Relaxed point defects in SrB5C2N2H3 (P1)

Each is one defect in a periodic cell, named by the atoms that it adds and removes. Nearby atoms may have rearranged, and its site needn't be the most stable one. Unless it was free, the lattice is the bulk crystal's, which may come from another functional.

Be in place of one B atom (B39BeC16H24N16Sr8, charge +1), loosely relaxed in r2SCAN:
104
Lattice="9.0003 5.1717 -0.0147 0.0914 -0.1268 -10.5014 0.0501 10.2724 -5.1308" pbc="T T T"
B 4.552 10.04 -13.709
H 3.393 9.974 -13.259
H 5.173 9.06 -13.244
H 0.576 5.808 -13.12
Sr 3.068 7.334 -13.109
H 5.037 11.046 -13.14
Sr 7.285 12.234 -13.076
H 8.17 14.678 -12.964
H 8.833 14.339 -12.917
B 1.531 2.526 -10.613
N 2.312 3.748 -10.571
B 8.282 6.343 -10.62
C 2.314 6.369 -10.567
C 6.787 6.367 -10.595
B 1.522 7.652 -10.556
N 4.528 7.662 -10.561
B 6.013 7.654 -10.555
N 9.038 7.658 -10.606
N 9.034 12.82 -10.55
C 2.286 1.199 -10.517
B 3.786 3.756 -10.49
B 1.589 5.045 -10.461
B 6.077 5.031 -10.476
B 3.821 6.358 -10.467
N 2.3 8.907 -10.547
B 3.777 8.921 -10.462
N 6.807 8.903 -10.488
B 8.277 8.933 -10.464
B 6.025 12.818 -10.457
B 8.28 14.077 -10.451
B 1.588 10.205 -10.428
B 6.083 10.201 -10.368
B 3.822 11.519 -10.388
C 6.811 11.529 -10.447
B 8.326 11.527 -10.417
C 4.565 5.032 -10.176
C 9.078 10.2 -10.16
C 9.07 15.362 -10.18
C 4.564 10.191 -10.111
Be 0.834 1.029 -9.401
B 0.085 5.02 -8.47
B 4.556 4.992 -8.505
B 9.072 15.295 -8.512
B 4.526 10.118 -8.443
H 0.718 1.424 -8.077
H 0.683 4.049 -7.973
H 5.144 3.997 -8.024
H 3.396 4.958 -8.041
H 0.6 6.04 -7.971
H 5.081 5.991 -7.981
H 0.665 9.128 -8.028
H 5.106 9.114 -7.97
H 3.365 10.066 -7.986
H 7.933 10.153 -8.004
Sr 2.908 7.491 -7.869
Sr 7.406 7.682 -7.885
H 5.055 11.106 -7.891
Sr 2.983 2.517 -7.796
Sr 7.438 12.707 -7.815
C 6.764 6.425 -5.402
C 2.265 1.266 -5.344
B 1.47 2.544 -5.313
N 4.485 2.551 -5.329
N 2.26 3.795 -5.26
N 6.753 3.792 -5.34
B 6.041 5.093 -5.265
C 2.27 6.418 -5.269
B 8.274 6.417 -5.323
B 1.476 7.696 -5.283
N 4.488 7.715 -5.315
B 5.974 7.708 -5.338
N 8.982 7.724 -5.349
N 2.268 8.944 -5.343
N 6.754 8.964 -5.298
B 1.54 10.22 -5.307
C 6.765 11.593 -5.26
B 3.74 3.815 -5.218
B 1.54 5.094 -5.161
B 3.78 6.411 -5.219
B 3.74 8.972 -5.229
B 8.236 8.981 -5.228
B 6.036 10.262 -5.181
B 8.28 11.583 -5.171
B 5.978 12.88 -5.223
N 8.989 12.886 -5.247
B 8.236 14.149 -5.172
B 3.782 11.589 -5.086
C 4.534 5.092 -4.926
C 4.517 10.253 -4.878
C 9.022 10.254 -4.884
B 4.555 4.997 -3.263
B 9.016 10.113 -3.224
H 7.871 4.968 -2.897
H 0.546 0.854 -2.839
H 0.635 3.945 -2.782
H 5.147 3.989 -2.818
H 3.411 4.943 -2.763
H 7.86 9.977 -2.756
Sr 2.894 2.369 -2.692
H 5.096 5.981 -2.713
Sr 7.37 7.453 -2.705
N 4.431 2.609 -0.071
N 6.706 3.86 -0.051
C 8.987 5.168 -0.021

Be in place of one B atom (B39BeC16H24N16Sr8, atomic moments summing to 0.8 μB), loosely relaxed in r2SCAN:
104
Lattice="9.0003 5.1717 -0.0147 0.0914 -0.1268 -10.5014 0.0501 10.2724 -5.1308" pbc="T T T"
B 4.593 10.067 -13.712
B 9.098 15.228 -13.701
H 5.193 9.069 -13.254
H 7.959 10.003 -13.283
H 0.631 5.891 -13.208
H 0.698 9.058 -13.224
H 3.442 10.011 -13.238
H 5.121 11.061 -13.166
Sr 2.981 7.431 -13.112
Sr 7.486 12.587 -13.1
B 1.516 2.486 -10.597
N 2.302 3.737 -10.561
C 6.809 6.37 -10.595
B 6.025 7.655 -10.563
N 9.027 7.663 -10.603
C 2.432 11.385 -10.632
B 3.781 3.757 -10.513
B 6.085 5.038 -10.491
C 2.314 6.361 -10.539
B 3.822 6.354 -10.462
B 8.316 6.36 -10.517
B 1.519 7.638 -10.522
N 4.536 7.655 -10.543
N 2.307 8.884 -10.503
N 6.799 8.911 -10.535
B 8.28 8.923 -10.491
C 6.818 11.539 -10.536
B 8.325 11.523 -10.455
B 6.048 12.834 -10.491
N 9.035 12.823 -10.541
B 1.585 5.033 -10.449
B 3.783 8.908 -10.445
B 1.568 10.181 -10.441
B 6.092 10.214 -10.436
B 3.881 11.575 -10.437
B 8.29 14.087 -10.432
C 4.572 5.03 -10.187
C 9.064 5.033 -10.239
C 9.071 10.199 -10.172
C 4.567 10.188 -10.116
B 4.555 4.967 -8.519
B 9.055 10.129 -8.503
B 9.078 15.293 -8.458
B 4.545 10.147 -8.448
H 3.401 4.918 -8.051
H 7.894 4.893 -8.099
H 0.571 0.778 -8.011
Sr 2.97 2.366 -7.959
H 0.649 3.96 -8.021
H 5.148 3.968 -8.047
H 5.084 5.961 -7.98
H 0.677 9.121 -7.987
H 5.15 9.159 -7.982
H 3.391 10.09 -7.984
H 7.9 10.076 -8.033
H 0.581 5.953 -7.946
Sr 7.446 7.495 -7.885
H 5.07 11.148 -7.919
Sr 2.934 7.487 -7.842
Sr 7.444 12.666 -7.836
C 6.729 6.426 -5.373
Be 1.432 2.567 -5.341
N 4.523 2.584 -5.341
N 2.341 3.833 -5.299
N 6.766 3.81 -5.325
C 2.268 6.438 -5.286
B 8.223 6.416 -5.272
B 1.475 7.718 -5.272
N 4.472 7.735 -5.304
B 5.956 7.723 -5.321
N 8.884 7.701 -5.317
N 6.725 8.979 -5.284
C 6.767 11.6 -5.276
B 5.978 12.884 -5.254
N 8.985 12.89 -5.29
B 3.766 3.858 -5.228
B 1.562 5.089 -5.198
B 6.034 5.106 -5.225
B 3.776 6.431 -5.198
N 2.25 8.975 -5.246
B 3.725 8.994 -5.198
B 8.2 8.974 -5.236
B 1.535 10.273 -5.15
B 6.022 10.277 -5.177
B 3.769 11.594 -5.17
B 8.281 11.58 -5.205
B 8.236 14.152 -5.182
C 9.013 5.099 -4.995
C 4.544 5.119 -4.883
C 9.029 10.248 -4.933
C 4.511 10.272 -4.879
B 9.019 10.189 -3.265
B 4.535 5.047 -3.226
H 0.561 0.844 -2.777
H 0.62 4.024 -2.781
H 5.123 4.043 -2.761
H 3.381 4.998 -2.75
H 7.879 4.965 -2.844
Sr 2.917 2.449 -2.659
H 5.065 6.037 -2.68
Sr 7.4 7.558 -2.678
C 2.212 1.331 -0.129
N 4.436 2.623 -0.125
N 6.708 3.864 -0.096

Be in place of one B atom (B39BeC16H24N16Sr8, charge -1), loosely relaxed in r2SCAN:
104
Lattice="9.0003 5.1717 -0.0147 0.0914 -0.1268 -10.5014 0.0501 10.2724 -5.1308" pbc="T T T"
C 9.116 15.301 -15.356
B 4.593 10.059 -13.729
B 9.095 15.24 -13.689
H 5.186 9.061 -13.258
H 3.437 10.005 -13.266
H 7.93 10.011 -13.279
H 0.612 5.877 -13.166
H 0.688 9.071 -13.201
H 5.117 11.051 -13.189
Sr 2.985 7.439 -13.118
Sr 7.511 12.624 -13.103
C 2.325 6.456 -10.697
C 6.797 11.552 -10.669
B 1.533 2.456 -10.595
N 2.335 3.653 -10.624
C 6.805 6.376 -10.57
N 4.538 7.689 -10.557
B 6.015 7.667 -10.576
N 9.027 7.667 -10.571
N 6.786 8.917 -10.621
B 6.021 12.84 -10.564
B 3.776 3.729 -10.549
Be 1.549 5.032 -10.497
B 6.073 5.043 -10.487
B 3.803 6.387 -10.526
B 8.317 6.366 -10.497
B 1.538 7.697 -10.55
B 6.074 10.222 -10.52
N 9.03 12.844 -10.506
B 3.783 8.948 -10.443
B 8.258 8.942 -10.444
N 2.305 8.957 -10.436
B 8.299 11.53 -10.432
B 3.821 11.55 -10.419
B 8.284 14.1 -10.416
B 1.586 10.24 -10.348
C 4.55 5.036 -10.217
C 4.578 10.228 -10.153
C 8.943 10.213 -9.983
B 4.532 4.963 -8.558
B 4.597 10.159 -8.487
B 0.147 4.943 -8.386
B 9.029 15.296 -8.418
H 5.116 3.958 -8.081
H 3.375 4.908 -8.086
H 7.891 4.92 -8.086
H 0.575 0.789 -8.002
Sr 2.929 2.358 -7.955
H 0.749 3.919 -7.958
H 5.058 5.949 -7.998
H 5.205 9.165 -8.03
H 3.454 10.1 -7.993
H 5.126 11.161 -7.951
Sr 2.913 7.457 -7.931
Sr 7.462 7.56 -7.898
H 0.632 9.128 -7.945
Sr 7.467 12.549 -7.878
H 0.701 5.932 -7.838
H 8.048 10.053 -7.747
N 4.483 2.574 -5.394
N 6.755 3.817 -5.353
C 2.262 1.291 -5.34
B 1.478 2.568 -5.324
N 2.259 3.816 -5.293
B 3.736 3.829 -5.266
C 2.267 6.431 -5.31
C 6.767 6.44 -5.346
B 1.482 7.713 -5.286
N 4.492 7.725 -5.331
B 5.98 7.722 -5.318
N 8.987 7.736 -5.338
N 2.258 8.96 -5.252
N 6.762 8.974 -5.275
C 6.778 11.597 -5.282
B 5.986 12.879 -5.263
N 8.991 12.894 -5.292
B 1.54 5.107 -5.194
B 6.039 5.111 -5.248
B 3.776 6.429 -5.238
B 8.274 6.434 -5.249
B 3.737 8.977 -5.218
B 8.239 8.993 -5.226
B 6.045 10.269 -5.18
B 3.783 11.573 -5.174
B 8.283 11.592 -5.194
B 8.233 14.155 -5.183
B 1.542 10.25 -5.137
C 4.524 5.106 -4.951
C 9.017 5.112 -4.954
C 4.53 10.25 -4.895
C 9.027 10.269 -4.899
B 4.512 5.033 -3.284
B 8.996 10.191 -3.235
H 0.583 4.016 -2.756
H 5.105 4.032 -2.822
H 3.36 4.986 -2.815
H 7.822 4.951 -2.828
H 0.498 0.843 -2.715
H 5.044 6.024 -2.74
Sr 2.889 2.434 -2.638
Sr 7.383 7.572 -2.621
C 2.221 1.292 -0.105
N 4.456 2.598 -0.134
N 6.707 3.866 -0.088
